Relaxed structures from a DFT study of CH3NC adsorbed on Si-terminated MnP-type RhSi(011) (axes b < a < c)

They can include metastable forms and reference structures, such as a clean host or a free molecule. Learned potentials proposed many of the starting structures, and made any amorphous part.

A slab (C2H3NRh48Si48), relaxed in rev-vdW-DF2 with the first 48 atoms held:
102
Lattice="13.2151 0 0 -5.5688 11.9845 0 0 0 25" pbc="T T F"
Si 12.645 1.027 6
Si 5.431 1.414 6
Si 7.949 4.023 6
Si 0.735 4.41 6
Si 3.253 7.019 6
Si 9.255 7.406 6
Si -1.443 10.016 6
Si 4.559 10.403 6
Rh 10.353 0.718 6.726
Rh 1.421 2.201 6.726
Rh 5.657 3.714 6.726
Rh 9.94 5.197 6.726
Rh 0.961 6.71 6.726
Rh 5.244 8.194 6.726
Rh -3.735 9.707 6.726
Rh 0.548 11.19 6.726
Rh 3.475 0.243 6.992
Rh 7.711 1.756 6.992
Rh -1.221 3.239 6.992
Rh 3.015 4.752 6.992
Rh 7.298 6.235 6.992
Rh -1.681 7.748 6.992
Rh 2.602 9.231 6.992
Rh 6.838 10.744 6.992
Si 3.701 2.543 7.718
Si 9.702 2.93 7.718
Si -0.995 5.539 7.718
Si 5.006 5.926 7.718
Si 7.524 8.535 7.718
Si 0.31 8.922 7.718
Si 2.828 11.531 7.718
Si -4.386 11.918 7.718
Si 0.161 2.173 8.795
Si 6.162 2.559 8.795
Si 8.68 5.169 8.795
Si 1.466 5.556 8.795
Si 3.984 8.165 8.795
Si -3.23 8.552 8.795
Si -0.712 11.161 8.795
Si 5.289 11.548 8.795
Rh 6.848 0.35 9.521
Rh 11.084 1.863 9.521
Rh 2.152 3.346 9.521
Rh 6.388 4.859 9.521
Rh -2.544 6.343 9.521
Rh 1.692 7.856 9.521
Rh 5.975 9.339 9.521
Rh -3.004 10.852 9.521
Rh 4.225 1.401 9.735
Rh 8.449 2.916 9.735
Rh -0.481 4.396 9.742
Rh 3.742 5.913 9.733
Rh 8.045 7.392 9.747
Rh -0.947 8.911 9.74
Rh 3.356 10.391 9.742
Rh 7.566 11.913 9.734
Si 9.13 0.71 10.494
Si 1.927 1.091 10.486
Si 4.394 3.723 10.492
Si 10.424 4.087 10.53
Si -0.259 6.7 10.5
Si 5.739 7.08 10.476
Si 8.244 9.712 10.472
Si 1.067 10.067 10.488
Si 6.956 3.746 11.559
Si 9.512 6.485 11.618
Si 5.621 0.453 11.655
Si 11.693 0.821 11.678
Si 0.925 3.487 11.674
Si 2.356 6.785 11.683
Si 4.763 9.441 11.682
Si -2.365 9.799 11.669
Rh 7.245 6.076 12.241
Rh 3.312 0.178 12.275
Rh 7.714 1.598 12.268
Rh -1.422 3.221 12.278
Rh 3.029 4.576 12.338
Rh -1.663 7.592 12.299
Rh 2.477 9.158 12.275
Rh 6.835 10.576 12.274
Rh 0.702 1.188 12.5
Rh 5.006 2.622 12.451
Rh 0.329 5.653 12.527
Rh 4.608 7.101 12.527
Rh 8.84 8.631 12.47
Rh -0.135 10.159 12.511
Rh 4.148 11.647 12.52
Rh 9.191 4.236 12.844
Si -4.154 10.947 13.026
Si 9.914 1.983 13.093
Si 2.705 2.351 13.063
Si -1.958 5.382 13.128
Si 0.58 7.952 13.056
Si 6.553 8.319 13.054
Si 1.849 11.341 13.059
Si 5.275 4.899 13.271
C 7.586 4.918 13.861
N 6.575 4.601 14.623
H 6.277 2.631 15.29
C 6.62 3.6 15.69
H 7.654 3.495 16.047
H 5.963 3.912 16.512

A slab (C2H3NRh48Si48), relaxed in rev-vdW-DF2 with the first 48 atoms held:
102
Lattice="13.2151 0 0 -5.5688 11.9845 0 0 0 25" pbc="T T F"
Si 12.645 1.027 6
Si 5.431 1.414 6
Si 7.949 4.023 6
Si 0.735 4.41 6
Si 3.253 7.019 6
Si 9.255 7.406 6
Si -1.443 10.016 6
Si 4.559 10.403 6
Rh 10.353 0.718 6.726
Rh 1.421 2.201 6.726
Rh 5.657 3.714 6.726
Rh 9.94 5.197 6.726
Rh 0.961 6.71 6.726
Rh 5.244 8.194 6.726
Rh -3.735 9.707 6.726
Rh 0.548 11.19 6.726
Rh 3.475 0.243 6.992
Rh 7.711 1.756 6.992
Rh -1.221 3.239 6.992
Rh 3.015 4.752 6.992
Rh 7.298 6.235 6.992
Rh -1.681 7.748 6.992
Rh 2.602 9.231 6.992
Rh 6.838 10.744 6.992
Si 3.701 2.543 7.718
Si 9.702 2.93 7.718
Si -0.995 5.539 7.718
Si 5.006 5.926 7.718
Si 7.524 8.535 7.718
Si 0.31 8.922 7.718
Si 2.828 11.531 7.718
Si -4.386 11.918 7.718
Si 0.161 2.173 8.795
Si 6.162 2.559 8.795
Si 8.68 5.169 8.795
Si 1.466 5.556 8.795
Si 3.984 8.165 8.795
Si -3.23 8.552 8.795
Si -0.712 11.161 8.795
Si 5.289 11.548 8.795
Rh 6.848 0.35 9.521
Rh 11.084 1.863 9.521
Rh 2.152 3.346 9.521
Rh 6.388 4.859 9.521
Rh -2.544 6.343 9.521
Rh 1.692 7.856 9.521
Rh 5.975 9.339 9.521
Rh -3.004 10.852 9.521
Rh 4.22 1.393 9.734
Rh 8.442 2.92 9.732
Rh -0.471 4.391 9.733
Rh 3.747 5.916 9.733
Rh -0.954 8.912 9.726
Rh 3.349 10.384 9.733
Rh 7.569 11.915 9.717
Rh 8.055 7.403 9.752
Si 9.122 0.709 10.479
Si 1.929 1.077 10.496
Si 4.425 3.703 10.482
Si 10.451 4.073 10.478
Si -0.267 6.702 10.477
Si 5.755 7.079 10.488
Si 8.26 9.719 10.483
Si 1.051 10.072 10.481
Si 5.608 0.465 11.664
Si 11.709 0.781 11.659
Si 0.924 3.444 11.669
Si 7.009 3.787 11.667
Si 9.433 6.42 11.654
Si 2.314 6.783 11.665
Si 4.742 9.444 11.665
Si -2.419 9.808 11.662
Rh -1.691 7.569 12.248
Rh 6.846 10.548 12.22
Rh 3.315 0.168 12.272
Rh 7.709 1.574 12.263
Rh -1.38 3.155 12.256
Rh 3.01 4.57 12.264
Rh 7.128 6.153 12.27
Rh 2.435 9.155 12.258
Rh 0.709 1.156 12.505
Rh 5.012 2.639 12.499
Rh 9.237 4.15 12.502
Rh 0.319 5.631 12.492
Rh 4.535 7.162 12.503
Rh 8.841 8.562 12.49
Rh -0.169 10.156 12.497
Rh 4.141 11.619 12.492
Si 9.941 1.937 13.042
Si 5.235 4.942 13.043
Si -1.976 5.329 13.035
Si 0.534 7.942 13.028
Si 1.832 11.328 13.041
Si 2.708 2.33 13.066
Si 6.528 8.346 13.078
Si -4.163 10.954 13.209
C -3.882 9.577 14.411
H -2.852 7.132 15.184
N -3.661 9.034 15.481
H 8.698 7.16 15.835
C -3.534 7.655 15.881
H -3.142 7.598 16.903

A slab (C2H3NRh48Si48), relaxed in rev-vdW-DF2 with the first 48 atoms held:
102
Lattice="13.2151 0 0 -5.5688 11.9845 0 0 0 25" pbc="T T F"
Si 12.645 1.027 6
Si 5.431 1.414 6
Si 7.949 4.023 6
Si 0.735 4.41 6
Si 3.253 7.019 6
Si 9.255 7.406 6
Si -1.443 10.016 6
Si 4.559 10.403 6
Rh 10.353 0.718 6.726
Rh 1.421 2.201 6.726
Rh 5.657 3.714 6.726
Rh 9.94 5.197 6.726
Rh 0.961 6.71 6.726
Rh 5.244 8.194 6.726
Rh -3.735 9.707 6.726
Rh 0.548 11.19 6.726
Rh 3.475 0.243 6.992
Rh 7.711 1.756 6.992
Rh -1.221 3.239 6.992
Rh 3.015 4.752 6.992
Rh 7.298 6.235 6.992
Rh -1.681 7.748 6.992
Rh 2.602 9.231 6.992
Rh 6.838 10.744 6.992
Si 3.701 2.543 7.718
Si 9.702 2.93 7.718
Si -0.995 5.539 7.718
Si 5.006 5.926 7.718
Si 7.524 8.535 7.718
Si 0.31 8.922 7.718
Si 2.828 11.531 7.718
Si -4.386 11.918 7.718
Si 0.161 2.173 8.795
Si 6.162 2.559 8.795
Si 8.68 5.169 8.795
Si 1.466 5.556 8.795
Si 3.984 8.165 8.795
Si -3.23 8.552 8.795
Si -0.712 11.161 8.795
Si 5.289 11.548 8.795
Rh 6.848 0.35 9.521
Rh 11.084 1.863 9.521
Rh 2.152 3.346 9.521
Rh 6.388 4.859 9.521
Rh -2.544 6.343 9.521
Rh 1.692 7.856 9.521
Rh 5.975 9.339 9.521
Rh -3.004 10.852 9.521
Rh 4.223 1.401 9.738
Rh 8.443 2.917 9.729
Rh 3.748 5.916 9.741
Rh 8.048 7.391 9.738
Rh -0.954 8.913 9.734
Rh 3.353 10.389 9.742
Rh -0.49 4.381 9.782
Rh 7.585 11.921 9.761
Si 9.112 0.712 10.472
Si 1.937 1.098 10.467
Si 4.434 3.712 10.493
Si 10.428 4.087 10.48
Si -0.272 6.714 10.482
Si 5.76 7.075 10.488
Si 8.248 9.697 10.494
Si 1.055 10.073 10.483
Si 11.688 0.769 11.607
Si 0.962 3.504 11.621
Si 5.595 0.47 11.661
Si 7.034 3.808 11.663
Si 9.456 6.464 11.665
Si 2.326 6.803 11.667
Si 4.754 9.451 11.666
Si -2.394 9.796 11.664
Rh 3.275 0.194 12.259
Rh 7.693 1.586 12.255
Rh 3.026 4.595 12.3
Rh 7.166 6.164 12.28
Rh -1.679 7.59 12.284
Rh 2.445 9.172 12.275
Rh 6.836 10.575 12.297
Rh 5.023 2.652 12.509
Rh -1.293 3.082 12.466
Rh 9.288 4.149 12.527
Rh 0.321 5.648 12.494
Rh 4.554 7.161 12.508
Rh 8.841 8.639 12.514
Rh -0.17 10.169 12.501
Rh 4.134 11.63 12.494
Rh 0.688 1.192 12.62
Si 9.887 1.927 13.04
Si 0.552 7.957 13.038
Si 1.823 11.342 13.041
Si 2.734 2.37 13.052
Si 5.266 4.954 13.05
Si -1.973 5.368 13.059
Si 6.539 8.338 13.058
Si -4.16 10.939 13.076
C -0.432 2.274 14.089
N -0.404 2.219 15.295
H 1.337 1.284 15.985
C 0.359 1.632 16.357
H -0.193 0.778 16.775
H 0.509 2.37 17.156

A slab (C2H3NRh48Si48), relaxed in rev-vdW-DF2 with the first 48 atoms held:
102
Lattice="13.2151 0 0 -5.5688 11.9845 0 0 0 25" pbc="T T F"
Si 12.645 1.027 6
Si 5.431 1.414 6
Si 7.949 4.023 6
Si 0.735 4.41 6
Si 3.253 7.019 6
Si 9.255 7.406 6
Si -1.443 10.016 6
Si 4.559 10.403 6
Rh 10.353 0.718 6.726
Rh 1.421 2.201 6.726
Rh 5.657 3.714 6.726
Rh 9.94 5.197 6.726
Rh 0.961 6.71 6.726
Rh 5.244 8.194 6.726
Rh -3.735 9.707 6.726
Rh 0.548 11.19 6.726
Rh 3.475 0.243 6.992
Rh 7.711 1.756 6.992
Rh -1.221 3.239 6.992
Rh 3.015 4.752 6.992
Rh 7.298 6.235 6.992
Rh -1.681 7.748 6.992
Rh 2.602 9.231 6.992
Rh 6.838 10.744 6.992
Si 3.701 2.543 7.718
Si 9.702 2.93 7.718
Si -0.995 5.539 7.718
Si 5.006 5.926 7.718
Si 7.524 8.535 7.718
Si 0.31 8.922 7.718
Si 2.828 11.531 7.718
Si -4.386 11.918 7.718
Si 0.161 2.173 8.795
Si 6.162 2.559 8.795
Si 8.68 5.169 8.795
Si 1.466 5.556 8.795
Si 3.984 8.165 8.795
Si -3.23 8.552 8.795
Si -0.712 11.161 8.795
Si 5.289 11.548 8.795
Rh 6.848 0.35 9.521
Rh 11.084 1.863 9.521
Rh 2.152 3.346 9.521
Rh 6.388 4.859 9.521
Rh -2.544 6.343 9.521
Rh 1.692 7.856 9.521
Rh 5.975 9.339 9.521
Rh -3.004 10.852 9.521
Rh 4.226 1.396 9.734
Rh 8.44 2.923 9.732
Rh -0.471 4.39 9.733
Rh 3.745 5.923 9.729
Rh 8.045 7.388 9.746
Rh -0.951 8.909 9.732
Rh 3.35 10.383 9.73
Rh 7.575 11.914 9.744
Si 4.43 3.721 10.426
Si 9.119 0.71 10.482
Si 1.93 1.088 10.487
Si 10.447 4.081 10.483
Si -0.268 6.696 10.483
Si 5.767 7.064 10.482
Si 8.253 9.7 10.488
Si 1.059 10.066 10.477
Si 2.313 6.768 11.647
Si 5.613 0.442 11.655
Si 11.695 0.795 11.661
Si 0.94 3.44 11.68
Si 6.983 3.82 11.678
Si 9.443 6.463 11.671
Si 4.75 9.463 11.665
Si -2.383 9.779 11.662
Rh 3.299 0.173 12.246
Rh 3.05 4.527 12.238
Rh 7.694 1.589 12.261
Rh -1.378 3.166 12.264
Rh 7.153 6.162 12.312
Rh -1.672 7.571 12.271
Rh 2.452 9.15 12.258
Rh 6.839 10.575 12.276
Rh 5 2.637 12.407
Rh 0.703 1.165 12.516
Rh 9.232 4.171 12.502
Rh 0.332 5.624 12.502
Rh 4.531 7.139 12.465
Rh 8.842 8.639 12.507
Rh -0.152 10.153 12.499
Rh 4.136 11.636 12.505
Si 9.928 1.959 13.035
Si -1.977 5.338 13.042
Si 0.559 7.935 13.036
Si 1.841 11.331 13.039
Si 6.526 8.344 13.053
Si -4.141 10.935 13.07
Si 2.657 2.269 13.233
Si 5.323 5.017 13.282
C 4.061 3.894 13.962
N 3.379 3.012 14.736
H 4.711 1.903 15.956
C 3.817 2.542 16.045
H 3.005 1.964 16.503
H 4.054 3.405 16.683

A slab (C2H3NRh48Si48), relaxed in rev-vdW-DF2 with the first 48 atoms held:
102
Lattice="13.2151 0 0 -5.5688 11.9845 0 0 0 25" pbc="T T F"
Si 12.645 1.027 6
Si 5.431 1.414 6
Si 7.949 4.023 6
Si 0.735 4.41 6
Si 3.253 7.019 6
Si 9.255 7.406 6
Si -1.443 10.016 6
Si 4.559 10.403 6
Rh 10.353 0.718 6.726
Rh 1.421 2.201 6.726
Rh 5.657 3.714 6.726
Rh 9.94 5.197 6.726
Rh 0.961 6.71 6.726
Rh 5.244 8.194 6.726
Rh -3.735 9.707 6.726
Rh 0.548 11.19 6.726
Rh 3.475 0.243 6.992
Rh 7.711 1.756 6.992
Rh -1.221 3.239 6.992
Rh 3.015 4.752 6.992
Rh 7.298 6.235 6.992
Rh -1.681 7.748 6.992
Rh 2.602 9.231 6.992
Rh 6.838 10.744 6.992
Si 3.701 2.543 7.718
Si 9.702 2.93 7.718
Si -0.995 5.539 7.718
Si 5.006 5.926 7.718
Si 7.524 8.535 7.718
Si 0.31 8.922 7.718
Si 2.828 11.531 7.718
Si -4.386 11.918 7.718
Si 0.161 2.173 8.795
Si 6.162 2.559 8.795
Si 8.68 5.169 8.795
Si 1.466 5.556 8.795
Si 3.984 8.165 8.795
Si -3.23 8.552 8.795
Si -0.712 11.161 8.795
Si 5.289 11.548 8.795
Rh 6.848 0.35 9.521
Rh 11.084 1.863 9.521
Rh 2.152 3.346 9.521
Rh 6.388 4.859 9.521
Rh -2.544 6.343 9.521
Rh 1.692 7.856 9.521
Rh 5.975 9.339 9.521
Rh -3.004 10.852 9.521
Rh 4.222 1.397 9.741
Rh 8.445 2.925 9.742
Rh -0.477 4.392 9.729
Rh 3.748 5.918 9.738
Rh 3.352 10.381 9.734
Rh 7.574 11.911 9.738
Rh 8.051 7.408 9.761
Rh -0.953 8.892 9.782
Si 9.127 0.707 10.483
Si 1.934 1.091 10.493
Si 4.425 3.711 10.488
Si 10.457 4.069 10.472
Si -0.252 6.685 10.48
Si 5.755 7.071 10.494
Si 8.263 9.71 10.467
Si 1.071 10.073 10.482
Si 9.423 6.429 11.607
Si -2.36 9.839 11.621
Si 5.625 0.482 11.667
Si 11.72 0.778 11.662
Si 0.925 3.489 11.663
Si 7.004 3.799 11.666
Si 2.314 6.806 11.665
Si 4.76 9.447 11.664
Rh 3.328 0.186 12.3
Rh 7.724 1.588 12.275
Rh -1.367 3.151 12.256
Rh 3.006 4.602 12.28
Rh 7.146 6.161 12.296
Rh 2.458 9.166 12.284
Rh 6.879 10.542 12.259
Rh 0.725 1.179 12.509
Rh 5.011 2.653 12.508
Rh 9.241 4.156 12.494
Rh 0.284 5.677 12.527
Rh 4.545 7.164 12.514
Rh -1.793 7.616 12.466
Rh -0.145 10.161 12.494
Rh 4.161 11.621 12.501
Rh 8.873 8.616 12.618
Si 9.954 1.938 13.041
Si -1.982 5.284 13.041
Si 1.851 11.344 13.038
Si 2.71 2.369 13.05
Si 5.242 4.95 13.058
Si 0.567 7.963 13.059
Si 6.54 8.328 13.076
Si -4.136 10.968 13.051
C -2.889 8.06 14.089
N -2.95 8.068 15.294
H 8.689 9.265 15.976
C -3.803 8.523 16.353
H 8.866 7.667 16.776
H -3.195 8.972 17.15
